Relaxed structures: In0.5625Ga0.4375As0.25P0.75/In0.75Al0.25As on InP(001)

Each layer is strained to the substrate's lattice, and an alloy is one quasirandom cell.

A superlattice of the two layers (Al5As30Ga11In32P18), relaxed in r2SCAN:
96
Lattice="8.3226 0 0 0 8.3226 0 0 0 34.9843" pbc="T T T"
In 0.027 8.301 0.721
Ga 4.135 8.296 0.733
In 0.018 4.187 0.849
In 4.146 4.183 0.786
As 2.185 0.004 2.236
As 6.138 8.23 2.153
P 2.112 4.159 2.31
P 6.215 4.254 2.256
Ga 2.135 2.129 3.596
In 6.185 2.098 3.626
Ga 2.128 6.198 3.565
Ga 6.182 6.215 3.576
P 0.004 6.233 4.723
P 0.123 2.094 4.859
P 4.142 6.223 4.929
P 4.031 2.1 5.049
In 0.087 8.275 6.214
Ga 4.073 8.284 6.237
In 0.039 4.214 6.275
Ga 4.118 4.203 6.298
As 6.15 8.321 7.544
P 6.134 4.175 7.583
P 2.189 4.282 7.705
P 2.179 8.205 7.676
In 2.109 2.072 9.037
In 6.219 2.112 9.065
In 6.191 6.225 9.092
Ga 2.141 6.254 9.064
P 0.124 6.234 10.352
P 0.01 2.096 10.473
P 4.043 6.317 10.517
As 4.155 1.995 10.653
In 0.057 4.206 11.907
Ga 4.116 8.226 11.945
In 0.045 8.284 11.873
In 4.116 4.242 12.011
P 6.273 4.281 13.348
As 6.157 8.189 13.313
As 2.166 8.308 13.442
P 2.057 4.166 13.488
In 6.222 2.116 14.702
Ga 6.236 6.182 14.745
Ga 2.104 2.131 14.765
Ga 2.09 6.184 14.77
P 0.095 2.074 16.045
P 4.165 6.121 16.046
P 8.321 6.236 15.993
P 4.07 2.191 16.121
In 4.14 8.295 17.43
In 0.023 4.173 17.497
Al 4.139 4.178 17.452
In 0.028 8.3 17.489
As 6.12 4.16 18.902
As 2.206 4.194 18.962
As 2.112 8.291 19.049
As 6.219 8.321 18.986
In 2.151 2.103 20.533
In 6.174 2.101 20.516
In 6.178 6.22 20.523
In 2.151 6.219 20.621
As 8.317 2.09 21.987
As 8.291 6.235 22.044
As 4.17 2.082 22.21
As 4.206 6.243 22.262
Al 4.183 0.022 23.59
In 8.289 0.025 23.581
Al 4.185 4.142 23.58
In 8.289 4.14 23.577
As 2.184 0.001 24.997
As 2.178 4.161 24.967
As 6.125 0.103 25.1
As 6.133 4.06 25.071
In 2.134 2.099 26.555
Al 6.185 2.1 26.553
In 2.141 6.225 26.554
In 6.186 6.227 26.553
As 8.219 2.095 27.931
As 0.001 6.236 28.038
As 4.266 2.181 28.096
As 4.164 6.146 28.203
In 8.298 0.035 29.544
In 4.182 0.031 29.604
Al 4.181 4.135 29.598
In 8.297 4.133 29.584
As 2.184 4.12 31.027
As 2.06 0.038 31.105
As 6.131 4.152 31.084
As 6.26 0.009 31.161
In 2.107 6.224 32.595
In 2.109 2.098 32.697
In 6.211 2.096 32.707
In 6.214 6.225 32.685
As 0 2.129 34.231
As 0.03 6.195 34.169
As 4.158 1.996 34.321
As 4.126 6.323 34.256
